Relaxed point defects in SrAl2O4 (C2)

Each is one defect in a periodic cell, named by the atoms that it adds and removes. Nearby atoms may have rearranged, and its site needn't be the most stable one. Unless it was free, the lattice is the bulk crystal's, which may come from another functional.

One O vacancy (Al16O31Sr8, charge +2), loosely relaxed in r2SCAN:
55
Lattice="0.536 5.0674 -8.4848 -0.536 5.0674 8.4848 8.9751 5.0674 -0.0057" pbc="T T T"
O 2.124 6.02 -8.286
Sr 0.613 4.752 -6.529
Sr 4.939 7.615 -6.526
Al 3.273 4.919 -4.884
O 2.966 6.669 -4.823
Al 7.81 7.648 -4.823
O 6.317 6.743 -4.608
Al 1.529 7.612 -4.542
O 4.8 9.49 -4.494
O 1.794 4.208 -4.289
O 7.716 9.275 -4.209
Al 6.238 9.987 -3.613
O 0.58 7.332 -2.975
Sr 4.513 7.556 -2.375
O 1.37 2.673 -1.953
O 6.378 5.755 -2.029
Sr 8.898 9.818 -1.968
O 6.099 9.401 -1.928
Al 1.233 7.639 -1.211
O 2.607 8.733 -1.074
O 1.643 6.04 -0.67
O 8.863 13.532 -0.462
Al 6.046 5.367 -0.342
Al 1.561 2.646 -0.208
O 5.985 3.596 -0.164
Al 6.049 9.945 -0.226
O 7.387 11.088 -0.211
O 4.489 6.117 -0.008
O 4.488 10.765 -0.007
O 2.993 3.595 0.147
Al 2.926 9.946 0.213
Al 7.415 12.781 0.194
Al 2.932 5.366 0.327
O 0.114 3.398 0.449
O 7.334 6.04 0.656
O 6.37 8.733 1.06
Al 7.745 7.639 1.198
O 2.877 9.403 1.915
O 7.602 12.811 1.939
O 2.603 5.752 2.014
Sr -0.056 5.42 2.059
Sr 4.463 7.558 2.361
O 8.394 7.332 2.963
Al 2.723 5.227 3.702
O 1.327 4.22 3.928
O -0.268 6.806 4.238
Al 7.445 7.611 4.53
O 7.111 9.287 4.542
O 4.175 9.49 4.482
O 2.658 6.743 4.592
O 6.008 6.669 4.811
Al 1.164 7.648 4.809
Al 5.717 10.296 4.77
Sr 8.496 10.486 6.413
Sr 4.036 7.615 6.512

One O vacancy (Al16O31Sr8, charge +1, atomic moments summing to 0.3 μB), loosely relaxed in HSE06:
55
Lattice="0.536 5.0674 -8.4848 -0.536 5.0674 8.4848 8.9751 5.0674 -0.0057" pbc="T T T"
Sr 0.569 4.956 -6.587
Sr 5.031 7.587 -6.465
O 3.398 5.615 -6.302
O 7.901 8.118 -6.33
O 6.449 6.354 -4.809
Al 3.262 4.937 -4.697
Al 7.794 7.483 -4.701
O 4.771 9.151 -4.264
Al 1.777 7.595 -3.776
Al 6.247 10.005 -3.794
O 2.902 6.296 -3.651
O 7.574 8.869 -3.66
O 1.61 3.049 -2.161
O 6.113 5.643 -2.158
O 1.584 8.203 -2.184
O 6.117 10.684 -2.19
Sr 4.535 7.581 -2.031
Sr 8.941 10.021 -1.906
Al 1.541 2.664 -0.459
Al 6.01 5.221 -0.464
Al 1.517 7.756 -0.49
Al 6.006 10.283 -0.492
O 1.576 6.021 -0.271
O 6.076 8.547 -0.258
O 0.015 3.375 0.024
O 4.485 5.938 -0.005
O 4.486 10.983 -0.004
O 8.956 13.511 -0.031
O 2.918 3.483 0.247
O 7.409 11.066 0.214
O 7.393 6.021 0.268
O 2.895 8.547 0.252
Al 2.961 5.22 0.458
Al 7.454 7.756 0.484
Al 2.967 10.283 0.485
Al 7.431 12.8 0.453
Sr 0.013 5.124 2.018
Sr 4.438 7.582 2.023
O 2.864 5.639 2.153
O 7.387 8.204 2.178
O 1.458 3.818 3.608
O 6.066 6.297 3.642
O 1.4 8.867 3.65
Al 2.784 4.982 3.768
Al 7.193 7.594 3.769
O 8.706 11.647 4.236
O 4.201 9.153 4.261
Al 1.178 7.483 4.695
Al 5.653 10.051 4.712
O 2.523 6.354 4.8
O 6.978 8.885 4.869
Sr 3.944 7.587 6.456
Sr 8.423 10.193 6.459
O 5.517 8.551 8.234
O 1.026 5.998 8.267

One O vacancy (Al16O31Sr8), loosely relaxed in HSE06:
55
Lattice="0.536 5.0674 -8.4848 -0.536 5.0674 8.4848 8.9751 5.0674 -0.0057" pbc="T T T"
Sr 0.538 5.017 -6.539
Sr 4.992 7.601 -6.441
O 3.387 5.629 -6.311
O 7.884 8.145 -6.32
O 6.451 6.353 -4.832
Al 3.242 4.955 -4.701
Al 7.788 7.488 -4.698
O 4.792 9.157 -4.245
Al 1.594 7.508 -3.819
Al 6.266 10.023 -3.791
O 2.892 6.307 -3.66
O 7.574 8.86 -3.64
O 1.627 3.078 -2.17
O 6.07 5.633 -2.192
O 1.626 8.175 -2.173
O 6.128 10.699 -2.181
Sr 4.432 7.58 -2.073
Sr 8.97 10.085 -1.953
Al 1.538 2.677 -0.471
Al 6.006 5.231 -0.495
Al 1.526 7.76 -0.478
Al 6.008 10.286 -0.489
O 6.066 8.55 -0.277
O 1.575 6.026 -0.232
O 0.007 3.381 0.005
O 4.485 5.933 -0.006
O 4.486 10.993 -0.003
O 8.964 13.517 -0.011
O 7.395 6.025 0.228
O 7.398 11.075 0.243
O 2.904 3.494 0.261
O 2.905 8.549 0.272
Al 2.965 5.232 0.49
Al 7.444 7.76 0.472
Al 2.965 10.286 0.481
Al 7.434 12.812 0.466
Sr -0.008 5.053 2.06
Sr 4.538 7.575 2.063
O 2.904 5.633 2.186
O 7.344 8.177 2.167
O 1.399 8.859 3.633
O 1.465 3.821 3.658
O 6.076 6.308 3.651
Al 2.784 4.965 3.801
Al 7.379 7.503 3.811
O 4.181 9.158 4.239
O 8.706 11.655 4.237
Al 1.185 7.488 4.692
Al 5.654 10.033 4.678
O 2.523 6.354 4.824
O 6.971 8.887 4.816
Sr 3.983 7.597 6.432
Sr 8.446 10.118 6.417
O 1.036 6.007 8.24
O 5.53 8.561 8.219

One O vacancy (Al16O31Sr8, charge +2), relaxed in HSE06:
55
Lattice="0.536 5.0674 -8.4848 -0.536 5.0674 8.4848 8.9751 5.0674 -0.0057" pbc="T T T"
O 2.123 6.021 -8.295
Sr 0.613 4.757 -6.535
Sr 4.948 7.629 -6.518
Al 3.274 4.921 -4.88
O 2.968 6.672 -4.829
Al 7.816 7.646 -4.823
O 6.322 6.74 -4.612
Al 1.532 7.611 -4.541
O 4.799 9.491 -4.493
O 1.791 4.199 -4.301
O 7.72 9.267 -4.197
Al 6.238 9.988 -3.617
O 0.578 7.331 -2.977
Sr 4.526 7.568 -2.366
O 1.355 2.673 -1.953
O 6.377 5.765 -2.026
Sr 8.9 9.824 -1.963
O 6.09 9.4 -1.928
Al 1.238 7.635 -1.211
O 2.616 8.723 -1.067
O 1.648 6.032 -0.68
O 8.869 13.529 -0.464
Al 6.045 5.364 -0.342
Al 1.555 2.646 -0.21
O 5.988 3.593 -0.176
Al 6.052 9.946 -0.225
O 7.388 11.089 -0.202
O 4.488 6.114 -0.008
O 4.488 10.762 -0.006
O 2.987 3.592 0.16
Al 2.924 9.946 0.212
Al 7.42 12.782 0.195
Al 2.932 5.363 0.327
O 0.108 3.395 0.451
O 7.328 6.033 0.667
O 6.361 8.724 1.054
Al 7.738 7.635 1.198
O 2.887 9.401 1.916
O 7.617 12.811 1.938
O 2.603 5.763 2.012
Sr -0.051 5.422 2.065
Sr 4.449 7.568 2.352
O 8.397 7.33 2.963
Al 2.729 5.23 3.696
O 1.334 4.221 3.913
O -0.268 6.795 4.237
Al 7.444 7.61 4.527
O 4.176 9.491 4.483
O 2.653 6.74 4.596
O 7.105 9.287 4.555
O 6.007 6.671 4.815
Al 1.158 7.646 4.809
Al 5.711 10.298 4.775
Sr 8.491 10.488 6.405
Sr 4.028 7.628 6.504

One interstitial Na atom (Al16NaO32Sr8, charge +1), loosely relaxed in r2SCAN:
57
Lattice="0.536 5.0674 -8.4848 -0.536 5.0674 8.4848 8.9751 5.0674 -0.0057" pbc="T T T"
Sr 0.655 5.009 -6.462
O 7.784 8.299 -6.352
Sr 4.627 7.354 -6.178
Al 7.736 7.568 -4.736
Al 3.342 4.926 -4.584
O 0.326 6.727 -4.603
O 1.887 3.988 -4.507
O 4.796 9.212 -4.231
O 3.196 6.585 -4.074
Al 1.734 7.577 -3.99
O 7.517 8.926 -3.658
Al 6.223 10.108 -3.708
O 1.514 7.953 -2.301
O 6.529 5.861 -2.227
Sr 4.515 7.631 -2.105
O 6.141 10.801 -2.133
O 1.487 2.861 -2.041
Sr 8.965 10.035 -1.966
Al 6.098 5.277 -0.661
Al 1.514 7.656 -0.575
Al 5.999 10.348 -0.456
O 4.45 5.77 -0.377
O 6.045 8.596 -0.35
Al 1.462 2.617 -0.317
O 1.556 5.945 -0.202
O 1.532 0.888 -0.009
O 0.056 8.422 0.015
O 2.981 8.465 -0.039
O 4.446 11.003 0.012
O 8.916 8.396 0.153
O 2.869 3.432 0.342
O 7.38 11.121 0.295
Al 3.009 5.186 0.422
Al 2.987 10.147 0.418
Al 7.444 12.866 0.444
O 7.191 6.032 0.503
Al 7.326 7.784 0.526
Na 5.706 4.96 1.967
O 3.292 5.634 2.098
Sr 4.435 7.868 2.069
Sr 8.766 10.139 2.119
O 7.016 8.334 2.158
O 3.066 10.118 2.168
O 1.503 3.971 3.575
O 5.946 11.407 3.564
Al 2.856 5.082 3.713
O 5.927 6.375 3.669
Al 7.225 7.554 3.72
O 8.68 11.747 4.152
O 4.257 9.244 4.548
O 2.517 6.453 4.728
Al 5.801 10.098 4.719
Al 1.128 7.522 4.754
O 7.113 8.933 4.781
Sr -0.395 5.057 6.368
Sr 3.883 7.62 6.554
O 5.636 8.621 8.056

One interstitial Na atom (Al16NaO32Sr8, charge -1), loosely relaxed in r2SCAN:
57
Lattice="0.536 5.0674 -8.4848 -0.536 5.0674 8.4848 8.9751 5.0674 -0.0057" pbc="T T T"
Sr 0.559 5.018 -6.471
Sr 4.351 7.521 -5.752
O 6.434 6.421 -4.95
Al 7.818 7.497 -4.839
O 1.88 3.827 -4.681
Al 3.256 4.863 -4.684
O 9.22 11.708 -4.238
O 4.664 9.244 -4.025
O 3.122 6.422 -3.865
Al 1.715 7.503 -3.823
O 7.63 8.908 -3.849
Al 6.263 9.96 -3.832
O 6.119 5.807 -2.265
O 1.707 8.1 -2.202
O 6.332 10.488 -2.152
O 1.402 3.052 -2.073
Sr 4.418 7.62 -1.95
Sr 8.943 10.09 -2.025
Al 6.067 5.23 -0.606
Al 1.589 7.713 -0.501
Al 6.035 10.244 -0.452
Al 1.434 2.677 -0.384
O 1.568 5.997 -0.198
O 5.979 8.514 -0.154
O 0.124 8.49 -0.051
O 4.472 10.967 -0.135
O 4.492 5.749 -0.013
O 3.018 8.509 0.129
O 8.887 8.49 0.061
Na 4.618 2.958 0.191
O 7.436 6.008 0.17
O 7.428 11.067 0.222
Al 2.967 10.249 0.396
Al 7.577 12.809 0.364
Al 7.407 7.721 0.492
O 2.618 3.485 0.641
Al 2.929 5.222 0.599
Sr -0.024 5.058 2.025
Sr 4.55 7.618 1.962
O 2.778 10.454 2.121
O 7.612 13.153 2.055
O 7.26 8.083 2.193
O 2.849 5.783 2.265
O 1.516 3.817 3.638
Al 7.221 7.524 3.833
Al 2.719 5.097 3.874
O 5.788 6.486 3.895
O 4.279 9.195 4.13
O 8.673 11.616 4.239
Al 5.695 10.156 4.626
Al 1.085 7.503 4.809
O 6.964 8.944 4.813
O 2.45 6.413 4.951
Sr 4.481 7.447 5.87
Sr 8.435 10.124 6.479
O 5.897 8.569 7.78
O 1.004 6.002 8.275

One interstitial Na atom (Al16NaO32Sr8, atomic moments summing to 0.3 μB), loosely relaxed in r2SCAN:
57
Lattice="0.536 5.0674 -8.4848 -0.536 5.0674 8.4848 8.9751 5.0674 -0.0057" pbc="T T T"
Sr 0.521 4.961 -6.437
Sr 4.31 7.483 -5.715
Al 7.813 7.449 -4.833
O 1.868 3.795 -4.679
Al 3.233 4.842 -4.666
O 9.19 11.699 -4.231
O 4.621 9.227 -4.07
O 3.074 6.407 -3.864
O 7.617 8.927 -3.949
Al 6.222 9.955 -3.914
Al 1.684 7.515 -3.842
O 6.159 5.845 -2.245
O 1.703 8.162 -2.243
O 6.236 10.407 -2.2
Sr 8.915 10.096 -2.054
O 1.579 3.147 -2.05
Sr 4.433 7.66 -1.957
Al 6.093 5.262 -0.592
Al 1.601 7.742 -0.554
Al 6.015 10.23 -0.488
Al 1.473 2.707 -0.375
O 1.592 6.019 -0.28
O 4.479 5.705 -0.064
O 0.134 8.514 -0.093
O 5.979 8.516 -0.119
O 4.484 11.018 -0.121
O 8.905 8.491 0.039
O 3.032 8.529 0.085
O 7.446 11.053 0.086
O 7.419 6.029 0.247
Al 7.625 12.776 0.32
Na 4.752 2.994 0.398
Al 2.979 10.263 0.392
Al 7.424 7.749 0.532
O 2.698 3.495 0.603
Al 2.912 5.241 0.576
Sr -0.081 5.165 2.026
Sr 4.524 7.668 1.977
O 7.835 12.877 2.046
O 2.815 10.384 2.131
O 2.798 5.816 2.234
O 7.27 8.142 2.22
O 5.889 11.439 3.527
O 1.49 3.788 3.561
Al 2.681 5.074 3.828
Al 7.2 7.539 3.845
O 5.749 6.522 3.903
O 4.238 9.196 4.251
O 8.638 11.623 4.388
Al 5.69 10.137 4.67
Al 1.089 7.496 4.85
O 2.424 6.37 4.936
O 6.959 8.938 4.851
Sr 4.396 7.399 5.939
Sr 8.429 10.148 6.485
O 5.905 8.594 7.812
O 1.022 6.033 8.291
